Relaxed crystal structures

MgHgSe2 (I-42d), relaxed in r2SCAN:
{"group": "I-42d", "cell": {"a": 6.037, "c": 12.178}, "sites": [["Mg", "4a", 0, 0, 0], ["Hg", "4b", 0, 0, 0.5], ["Se", "8d", 0.2342, 0.25, 0.125]]}

CsSbSe2 (P21/c), relaxed in r2SCAN:
{"group": "P2_1/c", "cell": {"a": 7.842, "b": 10.279, "c": 7.494, "beta": 102.2}, "sites": [["Cs", "4e", 0.1598, 0.064, 0.2864], ["Sb", "4e", 0.4073, 0.6655, 0.3619], ["Se", "4e", 0.1827, 0.7476, 0.5448], ["Se", "4e", 0.3192, 0.0707, 0.801]]}
